Relaxed structures from a DFT study of the bcc W(110) / 3.5 O atoms per nm² / bcc W(110) junction

They can include metastable forms and reference structures, such as a clean host or a free molecule. Learned potentials proposed many of the starting structures, and made any amorphous part.

The stack (O2W79), relaxed in r2SCAN under constraints:
81
Lattice="7.7624 0 0 2.5875 7.3185 0 0 0 34" pbc="T T F"
W 3.881 0 6.5
W 1.294 0.915 6.5
W 6.469 1.83 6.5
W 3.881 2.744 6.5
W 1.294 3.659 6.5
W 6.469 4.574 6.5
W 3.881 5.489 6.5
W 9.056 6.404 6.5
W 0 0 8.741
W 5.175 0.915 8.741
W 2.587 1.83 8.741
W 7.762 2.744 8.741
W 5.175 3.659 8.741
W 2.587 4.574 8.741
W 7.762 5.489 8.741
W 5.175 6.404 8.741
W 1.3 0.917 10.981
W 6.469 1.83 10.968
W 3.875 2.743 10.981
W 1.305 3.667 10.992
W 6.472 4.579 10.981
W 3.881 5.489 11.004
W 9.053 6.399 10.981
W 6.457 7.311 10.992
W 7.744 0.026 13.178
W 5.175 0.915 13.205
W 2.588 1.83 13.226
W 7.763 2.745 13.205
W 5.194 3.634 13.178
W 7.763 5.489 13.227
W 2.623 4.599 13.254
W 5.14 6.379 13.254
W 4.012 0.095 15.447
W 1.272 0.848 15.448
W 6.469 1.83 15.448
W 3.904 2.811 15.448
W 8.926 3.564 15.447
W 6.401 4.578 15.449
W 9.125 6.4 15.449
O 2.839 4.754 15.45
O 4.924 6.224 15.451
W 2.622 4.598 17.629
W 5.143 6.38 17.629
W 7.747 0.024 17.709
W 5.176 0.915 17.684
W 2.589 1.83 17.66
W 7.763 2.745 17.684
W 5.193 3.635 17.709
W 7.764 5.489 17.66
W 1.302 0.916 19.911
W 6.47 1.83 19.925
W 3.876 2.743 19.912
W 1.306 3.667 19.902
W 6.473 4.579 19.911
W 3.883 5.489 19.89
W 9.055 6.398 19.911
W 6.459 7.311 19.902
W 5.177 0.915 22.143
W 2.589 1.83 22.146
W 7.764 2.744 22.143
W 5.174 3.663 22.147
W 2.59 4.575 22.144
W 7.764 5.489 22.146
W 5.176 6.403 22.144
W 2.592 7.315 22.147
W 3.883 0 24.391
W 1.296 0.915 24.391
W 6.471 1.829 24.391
W 3.883 2.744 24.391
W 1.296 3.659 24.391
W 6.471 4.574 24.391
W 3.883 5.489 24.391
W 9.058 6.403 24.391
W 0.002 0 26.631
W 5.177 0.915 26.631
W 2.59 1.829 26.631
W 7.765 2.744 26.631
W 5.177 3.659 26.631
W 2.59 4.574 26.631
W 7.765 5.489 26.631
W 5.177 6.403 26.631

The stack (O2W79), relaxed in r2SCAN under constraints:
81
Lattice="7.7624 0 0 2.5875 7.3185 0 0 0 34" pbc="T T F"
W 3.881 0 6.5
W 1.294 0.915 6.5
W 6.469 1.83 6.5
W 3.881 2.744 6.5
W 1.294 3.659 6.5
W 6.469 4.574 6.5
W 3.881 5.489 6.5
W 9.056 6.404 6.5
W 0 0 8.741
W 5.175 0.915 8.741
W 2.587 1.83 8.741
W 7.762 2.744 8.741
W 5.175 3.659 8.741
W 2.587 4.574 8.741
W 7.762 5.489 8.741
W 5.175 6.404 8.741
W 1.298 0.914 10.986
W 6.471 1.83 10.986
W 3.88 2.747 10.982
W 1.296 3.658 10.988
W 6.469 4.571 10.986
W 3.881 5.486 10.988
W 9.057 6.403 10.983
W 6.467 7.317 10.986
W 5.168 0.925 13.198
W 2.588 1.823 13.227
W 7.781 2.743 13.239
W 5.182 3.658 13.226
W 2.595 4.565 13.234
W 7.762 5.481 13.219
W 5.171 6.387 13.239
W 2.596 7.317 13.219
W 3.916 2.698 15.438
W 9.015 6.463 15.352
W 1.314 0.898 15.489
W 6.487 1.816 15.464
W 1.341 3.64 15.527
W 6.48 4.55 15.488
W 3.887 5.438 15.527
W 6.477 7.297 15.464
O 2.101 5.266 16.784
W 5.213 0.863 17.705
W 2.613 1.841 17.688
W 7.748 2.655 17.704
W 5.16 3.64 17.687
W 7.854 5.407 17.721
W 5.267 6.387 17.705
W 2.636 7.204 17.719
O 3.154 3.772 18.625
W 1.348 0.825 19.925
W 6.536 1.747 19.949
W 1.364 3.604 19.888
W 6.536 4.494 19.926
W 3.913 5.404 19.888
W 6.526 7.229 19.949
W 9.097 6.347 19.975
W 3.999 2.581 20.062
W 5.258 0.801 22.21
W 2.654 1.729 22.189
W 7.841 2.656 22.169
W 5.25 3.563 22.19
W 2.656 4.479 22.177
W 7.83 5.386 22.183
W 5.234 6.302 22.168
W 2.663 7.221 22.183
W 1.368 0.812 24.429
W 6.543 1.727 24.429
W 3.955 2.642 24.429
W 1.368 3.557 24.429
W 6.543 4.472 24.429
W 3.955 5.386 24.429
W 9.13 6.301 24.429
W 6.543 7.216 24.429
W 5.249 0.812 26.67
W 2.661 1.727 26.67
W 7.836 2.642 26.67
W 5.249 3.557 26.67
W 2.661 4.472 26.67
W 7.836 5.386 26.67
W 5.249 6.301 26.67
W 2.661 7.216 26.67

The stack (O2W80), relaxed in r2SCAN under constraints:
82
Lattice="7.7624 0 0 2.5875 7.3185 0 0 0 34" pbc="T T F"
W 3.881 0 6.5
W 1.294 0.915 6.5
W 6.469 1.83 6.5
W 3.881 2.744 6.5
W 1.294 3.659 6.5
W 6.469 4.574 6.5
W 3.881 5.489 6.5
W 9.056 6.404 6.5
W 0 0 8.741
W 5.175 0.915 8.741
W 2.587 1.83 8.741
W 7.762 2.744 8.741
W 5.175 3.659 8.741
W 2.587 4.574 8.741
W 7.762 5.489 8.741
W 5.175 6.404 8.741
W 3.862 0.018 10.978
W 1.31 0.918 10.979
W 6.458 1.855 10.981
W 3.899 2.721 10.998
W 1.302 3.647 11
W 6.459 4.561 10.976
W 3.893 5.477 10.998
W 9.056 6.403 10.985
W 7.733 0.149 13.11
W 7.631 5.567 13.109
W 2.679 4.446 13.173
W 5.189 0.897 13.293
W 2.61 1.771 13.305
W 7.779 2.692 13.263
W 5.222 3.618 13.308
W 5.22 6.371 13.265
O 8.832 4.757 14.441
O 2.918 6.065 14.443
W 1.375 0.833 15.642
W 6.542 1.748 15.597
W 3.964 2.623 15.608
W 6.516 4.47 15.641
W 6.521 7.22 15.596
W 9.069 6.385 15.721
W 1.42 3.379 15.802
W 4.102 5.273 15.802
W 5.256 0.798 17.9
W 2.696 1.665 17.923
W 7.84 2.601 17.925
W 5.291 3.502 17.927
W 2.686 4.433 17.919
W 7.847 5.362 17.902
W 5.284 6.28 17.928
W 2.676 7.194 17.9
W 1.392 0.779 20.159
W 6.563 1.683 20.161
W 3.978 2.606 20.158
W 1.388 3.52 20.159
W 6.563 4.435 20.16
W 3.98 5.353 20.159
W 9.153 6.265 20.153
W 6.574 7.18 20.16
W 5.274 0.774 22.395
W 2.685 1.689 22.397
W 7.861 2.604 22.399
W 5.274 3.52 22.396
W 2.685 4.434 22.399
W 7.863 5.347 22.398
W 5.274 6.263 22.399
W 2.687 7.176 22.399
W 1.393 0.774 24.643
W 6.568 1.688 24.643
W 3.981 2.603 24.643
W 1.393 3.518 24.643
W 6.568 4.433 24.643
W 3.981 5.348 24.643
W 9.156 6.263 24.643
W 6.568 7.177 24.643
W 5.274 0.774 26.884
W 2.687 1.688 26.884
W 7.862 2.603 26.884
W 5.274 3.518 26.884
W 2.687 4.433 26.884
W 7.862 5.348 26.884
W 5.274 6.263 26.884
W 2.687 7.177 26.884

The stack (O2W79), relaxed in r2SCAN under constraints:
81
Lattice="7.7624 0 0 2.5875 7.3185 0 0 0 34" pbc="T T F"
W 3.881 0 6.5
W 1.294 0.915 6.5
W 6.469 1.83 6.5
W 3.881 2.744 6.5
W 1.294 3.659 6.5
W 6.469 4.574 6.5
W 3.881 5.489 6.5
W 9.056 6.404 6.5
W 0 0 8.741
W 5.175 0.915 8.741
W 2.587 1.83 8.741
W 7.762 2.744 8.741
W 5.175 3.659 8.741
W 2.587 4.574 8.741
W 7.762 5.489 8.741
W 5.175 6.404 8.741
W 3.878 -0.001 10.984
W 1.293 0.915 10.988
W 6.471 1.831 10.984
W 3.878 2.749 10.98
W 1.294 3.66 10.991
W 6.469 4.575 10.988
W 3.88 5.49 10.991
W 9.059 6.399 10.98
W 7.762 0.006 13.226
W 5.175 0.914 13.17
W 2.586 1.825 13.223
W 5.181 3.66 13.22
W 7.756 5.491 13.222
W 7.78 2.76 13.259
W 2.587 4.574 13.254
W 5.155 6.392 13.259
W 3.956 2.639 15.347
W 8.98 6.51 15.361
W 3.873 0 15.483
W 1.289 0.918 15.508
W 6.471 1.839 15.483
W 9.048 3.654 15.53
W 6.468 4.58 15.508
W 3.889 5.493 15.532
O 3.215 3.683 16.883
O 9.684 5.525 16.957
W 5.161 0.936 17.746
W 2.569 1.902 17.758
W 7.721 2.743 17.769
W 5.114 3.701 17.76
W 7.793 5.484 17.766
W 5.192 6.443 17.769
W 2.583 7.29 17.765
W 3.87 0.023 19.986
W 1.282 0.938 19.984
W 6.452 1.85 19.986
W 3.858 2.777 20.025
W 9.046 3.685 19.987
W 6.452 4.594 19.982
W 3.862 5.507 19.987
W 9.048 6.417 20.034
W 7.749 0.028 22.235
W 5.16 0.937 22.232
W 2.574 1.845 22.233
W 7.754 2.77 22.218
W 5.166 3.679 22.233
W 2.574 4.595 22.234
W 7.742 5.512 22.234
W 5.156 6.422 22.218
W 3.867 0.022 24.474
W 1.28 0.937 24.474
W 6.454 1.851 24.474
W 3.867 2.766 24.474
W 9.042 3.681 24.474
W 6.454 4.596 24.474
W 3.867 5.511 24.474
W 9.042 6.425 24.474
W 7.748 0.022 26.715
W 5.161 0.937 26.715
W 2.573 1.851 26.715
W 7.748 2.766 26.715
W 5.161 3.681 26.715
W 2.573 4.596 26.715
W 7.748 5.511 26.715
W 5.161 6.425 26.715

The stack (O2W80), relaxed in r2SCAN under constraints:
82
Lattice="7.7624 0 0 2.5875 7.3185 0 0 0 34" pbc="T T F"
W 3.881 0 6.5
W 1.294 0.915 6.5
W 6.469 1.83 6.5
W 3.881 2.744 6.5
W 1.294 3.659 6.5
W 6.469 4.574 6.5
W 3.881 5.489 6.5
W 9.056 6.404 6.5
W 0 0 8.741
W 5.175 0.915 8.741
W 2.587 1.83 8.741
W 7.762 2.744 8.741
W 5.175 3.659 8.741
W 2.587 4.574 8.741
W 7.762 5.489 8.741
W 5.175 6.404 8.741
W 1.293 0.916 10.985
W 6.462 1.826 10.983
W 3.881 2.745 10.984
W 1.295 3.658 10.978
W 6.467 4.573 10.991
W 3.887 5.495 10.982
W 9.058 6.405 10.992
W 6.469 7.318 10.988
W 7.765 0.016 13.235
W 5.171 0.919 13.247
W 2.603 1.805 13.202
W 7.748 2.741 13.211
W 5.158 3.662 13.232
W 2.6 4.587 13.21
W 7.747 5.51 13.2
W 5.176 6.408 13.246
W 1.357 3.577 15.269
W 3.851 0.047 15.519
W 1.304 0.883 15.495
W 6.475 1.867 15.529
W 3.905 2.721 15.495
W 6.327 4.554 15.502
W 3.846 5.499 15.531
W 9.117 6.527 15.5
O 8.117 4.984 16.222
O 1.515 3.347 17.245
W 5.135 0.922 17.844
W 5.18 6.443 17.842
W 7.75 0.045 17.857
W 2.612 1.792 17.906
W 5.138 3.686 17.856
W 7.577 2.664 17.955
W 2.723 4.724 17.955
W 7.677 5.612 18.037
W 1.27 0.966 20.144
W 3.841 2.784 20.146
W 3.841 0.056 20.183
W 6.413 1.861 20.163
W 9.021 3.709 20.207
W 6.431 4.621 20.169
W 3.871 5.551 20.163
W 9.026 6.455 20.168
W 7.735 0.049 22.406
W 5.14 0.96 22.407
W 2.554 1.877 22.405
W 7.729 2.791 22.402
W 5.138 3.702 22.406
W 2.556 4.622 22.403
W 7.727 5.54 22.412
W 5.145 6.452 22.407
W 3.848 0.048 24.651
W 1.261 0.963 24.651
W 6.436 1.877 24.651
W 3.848 2.792 24.651
W 9.023 3.707 24.651
W 6.436 4.622 24.651
W 3.848 5.537 24.651
W 9.023 6.452 24.651
W 7.729 0.048 26.892
W 5.142 0.963 26.892
W 2.554 1.877 26.892
W 7.729 2.792 26.892
W 5.142 3.707 26.892
W 2.554 4.622 26.892
W 7.729 5.537 26.892
W 5.142 6.452 26.892

The stack (O2W80), relaxed in r2SCAN under constraints:
82
Lattice="7.7624 0 0 2.5875 7.3185 0 0 0 34" pbc="T T F"
W 3.881 0 6.5
W 1.294 0.915 6.5
W 6.469 1.83 6.5
W 3.881 2.744 6.5
W 1.294 3.659 6.5
W 6.469 4.574 6.5
W 3.881 5.489 6.5
W 9.056 6.404 6.5
W 0 0 8.741
W 5.175 0.915 8.741
W 2.587 1.83 8.741
W 7.762 2.744 8.741
W 5.175 3.659 8.741
W 2.587 4.574 8.741
W 7.762 5.489 8.741
W 5.175 6.404 8.741
W 1.298 0.908 10.999
W 6.458 1.826 10.965
W 3.879 2.736 11.006
W 1.302 3.669 10.965
W 6.453 4.596 10.962
W 3.892 5.485 10.994
W 9.063 6.405 11.007
W 6.469 7.307 10.992
W 7.712 2.819 13.04
W 2.656 1.8 13.233
W 5.163 6.42 13.241
W 2.595 7.244 13.234
W 5.186 0.894 13.264
W 5.18 3.65 13.261
W 2.604 4.557 13.261
W 7.771 5.481 13.258
O 8.242 2.055 14.751
W 6.399 4.676 15.416
W 6.393 1.673 15.574
W 3.927 2.678 15.573
W 1.459 3.677 15.571
W 3.923 5.419 15.574
W 9.102 6.335 15.573
W 6.517 7.255 15.572
W 1.456 0.681 15.736
O 7.372 3.289 16.382
W 5.247 0.799 17.881
W 2.673 1.711 17.881
W 5.198 3.561 17.905
W 2.668 4.465 17.876
W 7.844 5.433 17.906
W 5.277 6.257 17.901
W 2.668 7.197 17.883
W 7.903 2.542 18.104
W 3.974 2.623 20.141
W 6.554 4.45 20.146
W 9.139 6.273 20.139
W 1.4 0.762 20.185
W 6.551 1.691 20.179
W 1.394 3.532 20.179
W 3.97 5.368 20.153
W 6.549 7.193 20.151
W 5.258 0.782 22.399
W 2.678 1.7 22.397
W 7.853 2.614 22.404
W 5.266 3.529 22.393
W 2.682 4.45 22.4
W 7.854 5.358 22.392
W 5.27 6.267 22.395
W 2.678 7.189 22.397
W 1.386 0.783 24.643
W 6.56 1.698 24.643
W 3.973 2.613 24.643
W 1.386 3.528 24.643
W 6.56 4.443 24.643
W 3.973 5.358 24.643
W 9.148 6.272 24.643
W 6.56 7.187 24.643
W 5.267 0.783 26.884
W 2.679 1.698 26.884
W 7.854 2.613 26.884
W 5.267 3.528 26.884
W 2.679 4.443 26.884
W 7.854 5.358 26.884
W 5.267 6.272 26.884
W 2.679 7.187 26.884

The stack (O2W78), relaxed in r2SCAN under constraints:
80
Lattice="7.7624 0 0 2.5875 7.3185 0 0 0 34" pbc="T T F"
W 3.881 0 6.5
W 1.294 0.915 6.5
W 6.469 1.83 6.5
W 3.881 2.744 6.5
W 1.294 3.659 6.5
W 6.469 4.574 6.5
W 3.881 5.489 6.5
W 9.056 6.404 6.5
W 0 0 8.741
W 5.175 0.915 8.741
W 2.587 1.83 8.741
W 7.762 2.744 8.741
W 5.175 3.659 8.741
W 2.587 4.574 8.741
W 7.762 5.489 8.741
W 5.175 6.404 8.741
W 3.884 0.001 10.985
W 1.295 0.919 10.985
W 6.474 1.833 10.988
W 3.883 2.746 10.985
W 1.299 3.662 10.988
W 6.472 4.573 10.985
W 3.884 5.49 10.992
W 9.058 6.405 10.985
W 7.76 0.001 13.22
W 5.183 0.92 13.223
W 2.59 1.833 13.22
W 7.769 2.748 13.239
W 5.176 3.656 13.221
W 2.582 4.57 13.237
W 7.768 5.489 13.22
W 5.165 6.397 13.218
W 1.318 0.906 15.422
W 6.468 4.596 15.422
W 6.461 7.312 15.442
W 6.514 1.86 15.478
W 3.897 2.758 15.453
W 1.294 3.658 15.537
W 3.857 5.471 15.496
W 9.074 6.412 15.454
W 7.75 0.069 17.647
W 5.035 0.816 17.647
W 2.5 1.932 17.647
O 6.727 2.011 17.644
W 5.238 3.622 17.647
O 9.043 3.649 17.648
W 7.828 5.368 17.647
W 5.138 6.376 17.646
W 6.515 1.859 19.823
W 3.9 2.755 19.848
W 1.296 3.659 19.765
W 3.86 5.472 19.806
W 9.074 6.415 19.848
W 1.319 0.903 19.878
W 6.467 4.598 19.878
W 6.463 7.311 19.857
W -0.001 0 22.074
W 5.185 0.919 22.071
W 2.591 1.833 22.074
W 7.769 2.747 22.053
W 5.176 3.656 22.073
W 2.581 4.568 22.057
W 7.769 5.488 22.074
W 5.166 6.396 22.076
W 3.886 0.002 24.314
W 1.298 0.917 24.314
W 6.473 1.831 24.314
W 3.886 2.746 24.314
W 1.298 3.661 24.314
W 6.473 4.576 24.314
W 3.886 5.491 24.314
W 9.061 6.405 24.314
W 0.005 0.002 26.555
W 5.18 0.917 26.555
W 2.592 1.831 26.555
W 7.767 2.746 26.555
W 5.18 3.661 26.555
W 2.592 4.576 26.555
W 7.767 5.491 26.555
W 5.18 6.405 26.555

The stack (O2W78), relaxed in r2SCAN under constraints:
80
Lattice="7.7624 0 0 2.5875 7.3185 0 0 0 34" pbc="T T F"
W 3.881 0 6.5
W 1.294 0.915 6.5
W 6.469 1.83 6.5
W 3.881 2.744 6.5
W 1.294 3.659 6.5
W 6.469 4.574 6.5
W 3.881 5.489 6.5
W 9.056 6.404 6.5
W 0 0 8.741
W 5.175 0.915 8.741
W 2.587 1.83 8.741
W 7.762 2.744 8.741
W 5.175 3.659 8.741
W 2.587 4.574 8.741
W 7.762 5.489 8.741
W 5.175 6.404 8.741
W 3.875 0.003 11.003
W 1.301 0.912 11.003
W 6.457 1.824 10.977
W 3.874 2.741 10.981
W 1.297 3.647 10.975
W 6.466 4.587 10.975
W 3.889 5.493 10.981
W 9.069 6.41 10.977
W 0.016 0.01 13.221
W 5.16 0.906 13.221
W 7.724 2.735 13.188
W 5.185 3.668 13.184
W 2.579 4.566 13.184
W 7.802 5.499 13.188
W 2.567 1.815 13.28
W 5.197 6.419 13.28
O 2.286 1.736 15.406
W 6.482 1.804 15.408
W 3.999 2.824 15.409
W 9.017 3.581 15.407
W 6.51 4.653 15.408
W 3.765 5.409 15.41
W 9.045 6.43 15.408
O 5.479 6.497 15.406
W 2.573 1.814 17.526
W 5.192 6.419 17.526
W 0.018 0.01 17.592
W 5.16 0.905 17.592
W 7.726 2.733 17.624
W 5.187 3.669 17.627
W 2.578 4.564 17.627
W 7.801 5.5 17.624
W 3.879 0.005 19.813
W 1.299 0.91 19.813
W 6.459 1.826 19.839
W 3.873 2.741 19.838
W 1.3 3.648 19.842
W 6.466 4.586 19.842
W 3.893 5.493 19.838
W 9.07 6.408 19.839
W 0.003 0.001 22.068
W 5.176 0.914 22.068
W 2.589 1.825 22.069
W 7.766 2.744 22.07
W 5.177 3.659 22.07
W 2.59 4.575 22.07
W 7.763 5.49 22.07
W 5.178 6.408 22.069
W 3.883 0.001 24.315
W 1.296 0.915 24.315
W 6.471 1.83 24.315
W 3.883 2.745 24.315
W 1.296 3.66 24.315
W 6.471 4.575 24.315
W 3.883 5.489 24.315
W 9.058 6.404 24.315
W 0.002 0.001 26.556
W 5.177 0.915 26.556
W 2.59 1.83 26.556
W 7.765 2.745 26.556
W 5.177 3.66 26.556
W 2.59 4.575 26.556
W 7.765 5.489 26.556
W 5.177 6.404 26.556

The stack (O2W80), relaxed in r2SCAN under constraints:
82
Lattice="7.7624 0 0 2.5875 7.3185 0 0 0 34" pbc="T T F"
W 3.881 0 6.5
W 1.294 0.915 6.5
W 6.469 1.83 6.5
W 3.881 2.744 6.5
W 1.294 3.659 6.5
W 6.469 4.574 6.5
W 3.881 5.489 6.5
W 9.056 6.404 6.5
W 0 0 8.741
W 5.175 0.915 8.741
W 2.587 1.83 8.741
W 7.762 2.744 8.741
W 5.175 3.659 8.741
W 2.587 4.574 8.741
W 7.762 5.489 8.741
W 5.175 6.404 8.741
W 1.293 0.92 10.985
W 6.471 1.826 10.989
W 3.885 2.74 10.982
W 1.293 3.657 10.987
W 6.465 4.576 10.985
W 3.885 5.489 10.987
W 9.058 6.402 10.987
W 6.473 7.316 10.99
W 2.606 1.832 13.221
W 7.749 2.758 13.211
W 5.167 3.641 13.221
W 2.598 4.563 13.225
W 7.768 5.473 13.229
W 5.169 6.423 13.211
W 2.601 7.309 13.229
W 5.182 0.907 13.251
W 1.272 1.028 15.356
W 6.373 4.633 15.353
W 6.488 1.739 15.517
W 3.936 2.668 15.544
W 1.39 3.645 15.49
W 3.864 5.393 15.488
W 9.058 6.404 15.497
W 6.551 7.274 15.515
O 7.536 3.815 16.694
O 4.248 6.971 16.689
W 5.259 0.798 17.839
W 2.707 1.728 17.866
W 5.232 3.511 17.868
W 2.725 4.381 17.886
W 7.919 5.392 17.895
W 2.631 7.14 17.893
W 7.923 2.439 18.027
W 5.41 6.152 18.03
W 4.013 2.56 20.132
W 1.446 0.709 20.172
W 6.589 1.635 20.162
W 1.419 3.476 20.154
W 6.614 4.362 20.172
W 4.015 5.312 20.154
W 9.185 6.222 20.158
W 6.616 7.144 20.162
W 5.311 0.726 22.401
W 2.725 1.64 22.394
W 7.903 2.546 22.397
W 5.311 3.469 22.393
W 2.725 4.383 22.395
W 7.899 5.295 22.396
W 5.318 6.208 22.397
W 2.727 7.127 22.396
W 1.434 0.721 24.642
W 6.609 1.635 24.642
W 4.022 2.55 24.642
W 1.434 3.465 24.642
W 6.609 4.38 24.642
W 4.022 5.295 24.642
W 9.196 6.209 24.642
W 6.609 7.124 24.642
W 5.315 0.721 26.882
W 2.728 1.635 26.882
W 7.903 2.55 26.882
W 5.315 3.465 26.882
W 2.728 4.38 26.882
W 7.903 5.295 26.882
W 5.315 6.209 26.882
W 2.728 7.124 26.882

The stack (O2W79), relaxed in r2SCAN under constraints:
81
Lattice="7.7624 0 0 2.5875 7.3185 0 0 0 34" pbc="T T F"
W 3.881 0 6.5
W 1.294 0.915 6.5
W 6.469 1.83 6.5
W 3.881 2.744 6.5
W 1.294 3.659 6.5
W 6.469 4.574 6.5
W 3.881 5.489 6.5
W 9.056 6.404 6.5
W 0 0 8.741
W 5.175 0.915 8.741
W 2.587 1.83 8.741
W 7.762 2.744 8.741
W 5.175 3.659 8.741
W 2.587 4.574 8.741
W 7.762 5.489 8.741
W 5.175 6.404 8.741
W 3.877 0.003 10.987
W 1.294 0.917 10.99
W 6.469 1.832 10.986
W 3.88 2.747 10.991
W 1.299 3.661 10.987
W 6.471 4.579 10.984
W 3.879 5.486 10.981
W 9.055 6.407 10.987
W 5.169 0.916 13.231
W 7.763 2.76 13.226
W 5.176 3.679 13.223
W 2.571 4.594 13.228
W 7.762 5.475 13.221
W 5.163 6.402 13.216
W 2.599 7.307 13.21
W 2.588 1.851 13.251
W 6.548 1.77 15.377
W 3.871 2.939 15.44
W 6.477 7.203 15.388
W 1.234 0.943 15.483
W 9.031 3.688 15.521
W 6.421 4.58 15.548
W 3.836 5.56 15.52
W 9.024 6.418 15.495
O 3.785 1.4 16.662
O 5.655 2.93 16.789
W 7.729 0.04 17.779
W 7.628 2.842 17.8
W 2.536 4.621 17.769
W 7.713 5.567 17.794
W 5.077 6.382 17.792
W 5.246 0.964 17.905
W 2.372 1.949 17.905
W 3.82 0.063 20.014
W 3.809 2.803 20.032
W 8.968 3.734 20.043
W 6.398 4.637 20.024
W 3.826 5.524 20.008
W 1.207 0.966 20.064
W 6.407 1.908 20.085
W 9.003 6.451 20.052
W 7.692 0.051 22.279
W 5.103 0.967 22.282
W 2.522 1.891 22.268
W 7.699 2.808 22.291
W 5.103 3.722 22.275
W 2.517 4.635 22.279
W 7.685 5.548 22.266
W 5.102 6.463 22.277
W 3.81 0.06 24.521
W 1.223 0.975 24.521
W 6.397 1.889 24.521
W 3.81 2.804 24.521
W 8.985 3.719 24.521
W 6.397 4.634 24.521
W 3.81 5.549 24.521
W 8.985 6.463 24.521
W 7.691 0.06 26.762
W 5.104 0.975 26.762
W 2.516 1.889 26.762
W 7.691 2.804 26.762
W 5.104 3.719 26.762
W 2.516 4.634 26.762
W 7.691 5.549 26.762
W 5.104 6.463 26.762

The stack (O2W79), relaxed in r2SCAN under constraints:
81
Lattice="7.7624 0 0 2.5875 7.3185 0 0 0 34" pbc="T T F"
W 3.881 0 6.5
W 1.294 0.915 6.5
W 6.469 1.83 6.5
W 3.881 2.744 6.5
W 1.294 3.659 6.5
W 6.469 4.574 6.5
W 3.881 5.489 6.5
W 9.056 6.404 6.5
W 0 0 8.741
W 5.175 0.915 8.741
W 2.587 1.83 8.741
W 7.762 2.744 8.741
W 5.175 3.659 8.741
W 2.587 4.574 8.741
W 7.762 5.489 8.741
W 5.175 6.404 8.741
W 3.881 0 10.985
W 1.293 0.915 10.991
W 6.473 1.835 10.983
W 3.883 2.744 10.993
W 1.303 3.655 10.985
W 6.466 4.575 10.982
W 3.877 5.489 10.988
W 9.056 6.403 10.988
W 0.001 0 13.24
W 5.175 0.911 13.231
W 2.583 1.837 13.24
W 7.755 2.763 13.213
W 5.169 3.664 13.231
W 2.591 4.574 13.247
W 7.784 5.455 13.185
W 5.17 6.387 13.23
W 6.581 7.187 15.305
W 1.189 0.973 15.421
W 6.499 1.852 15.478
W 3.901 2.805 15.503
W 9.045 3.674 15.489
W 6.468 4.559 15.496
W 3.881 5.501 15.549
W 9.043 6.397 15.508
O 3.55 1.146 16.682
O 4.332 6.997 16.861
W 7.748 0.029 17.81
W 5.202 0.973 17.812
W 7.689 2.805 17.795
W 5.15 3.78 17.78
W 2.506 4.589 17.816
W 7.698 5.551 17.761
W 2.42 2.014 17.979
W 3.807 0.085 20.031
W 6.401 1.917 20.05
W 3.813 2.829 20.041
W 6.384 4.682 20.014
W 3.807 5.573 20.033
W 8.979 6.484 20.033
W 1.209 0.991 20.093
W 8.952 3.772 20.087
W 7.674 0.086 22.292
W 5.088 1.001 22.269
W 2.509 1.927 22.293
W 7.677 2.842 22.289
W 5.103 3.749 22.285
W 2.514 4.668 22.276
W 7.68 5.583 22.284
W 5.097 6.49 22.281
W 3.8 0.091 24.528
W 1.212 1.006 24.528
W 6.387 1.921 24.528
W 3.8 2.836 24.528
W 8.975 3.75 24.528
W 6.387 4.665 24.528
W 3.8 5.58 24.528
W 8.975 6.495 24.528
W 7.681 0.091 26.769
W 5.093 1.006 26.769
W 2.506 1.921 26.769
W 7.681 2.836 26.769
W 5.093 3.75 26.769
W 2.506 4.665 26.769
W 7.681 5.58 26.769
W 5.093 6.495 26.769

One of the parted halves (O2W47), relaxed in r2SCAN with the first 16 atoms held:
49
Lattice="7.7624 0 0 2.5875 7.3185 0 0 0 34" pbc="T T F"
W 3.881 0 6.5
W 1.294 0.915 6.5
W 6.469 1.83 6.5
W 3.881 2.744 6.5
W 1.294 3.659 6.5
W 6.469 4.574 6.5
W 3.881 5.489 6.5
W 9.056 6.404 6.5
W 0 0 8.741
W 5.175 0.915 8.741
W 2.587 1.83 8.741
W 7.762 2.744 8.741
W 5.175 3.659 8.741
W 2.587 4.574 8.741
W 7.762 5.489 8.741
W 5.175 6.404 8.741
W 3.884 0.004 10.988
W 1.293 0.917 10.99
W 6.47 1.831 10.984
W 3.88 2.748 10.981
W 1.295 3.662 10.993
W 6.468 4.577 10.988
W 3.88 5.493 10.989
W 9.057 6.403 10.981
W 7.758 0.006 13.228
W 5.168 0.916 13.219
W 2.583 1.83 13.218
W 7.762 2.755 13.228
W 5.182 3.661 13.217
W 2.583 4.571 13.228
W 7.761 5.495 13.222
W 5.162 6.4 13.225
W 3.898 0.018 15.454
W 1.284 0.907 15.458
W 6.458 1.846 15.466
W 3.864 2.774 15.469
W 1.299 3.657 15.496
W 6.475 4.607 15.464
W 3.903 5.501 15.476
W 9.075 6.382 15.486
W 5.152 0.852 17.629
W 2.554 1.877 17.611
W 7.691 2.723 17.564
W 7.702 5.49 17.595
W 7.747 0.037 17.677
W 5.168 3.621 17.661
W 5.169 6.412 17.657
O 4.124 2.369 18.782
O 3.648 6.311 18.883

One of the parted halves (W48), relaxed in r2SCAN with the first 16 atoms held:
48
Lattice="7.7624 0 0 2.5875 7.3185 0 0 0 34" pbc="T T F"
W 3.881 0 6.5
W 1.294 0.915 6.5
W 6.469 1.83 6.5
W 3.881 2.744 6.5
W 1.294 3.659 6.5
W 6.469 4.574 6.5
W 3.881 5.489 6.5
W 9.056 6.404 6.5
W 0 0 8.741
W 5.175 0.915 8.741
W 2.587 1.83 8.741
W 7.762 2.744 8.741
W 5.175 3.659 8.741
W 2.587 4.574 8.741
W 7.762 5.489 8.741
W 5.175 6.404 8.741
W 3.882 0 10.985
W 1.295 0.915 10.985
W 6.47 1.829 10.985
W 3.882 2.744 10.985
W 1.295 3.659 10.985
W 6.47 4.574 10.985
W 3.882 5.488 10.985
W 9.057 6.403 10.985
W 0.002 0 13.223
W 5.176 0.914 13.223
W 2.589 1.829 13.223
W 7.764 2.744 13.223
W 5.177 3.659 13.223
W 2.589 4.573 13.223
W 7.764 5.488 13.223
W 5.176 6.403 13.223
W 3.883 -0.001 15.475
W 1.296 0.914 15.475
W 6.471 1.829 15.475
W 3.883 2.744 15.475
W 1.296 3.659 15.475
W 6.471 4.573 15.475
W 3.883 5.488 15.475
W 9.058 6.403 15.475
W 5.178 0.914 17.631
W 2.59 1.829 17.631
W 7.766 2.744 17.631
W 5.178 3.659 17.631
W 2.589 4.573 17.631
W 7.765 5.488 17.631
W 5.178 6.403 17.631
W 2.59 7.318 17.631
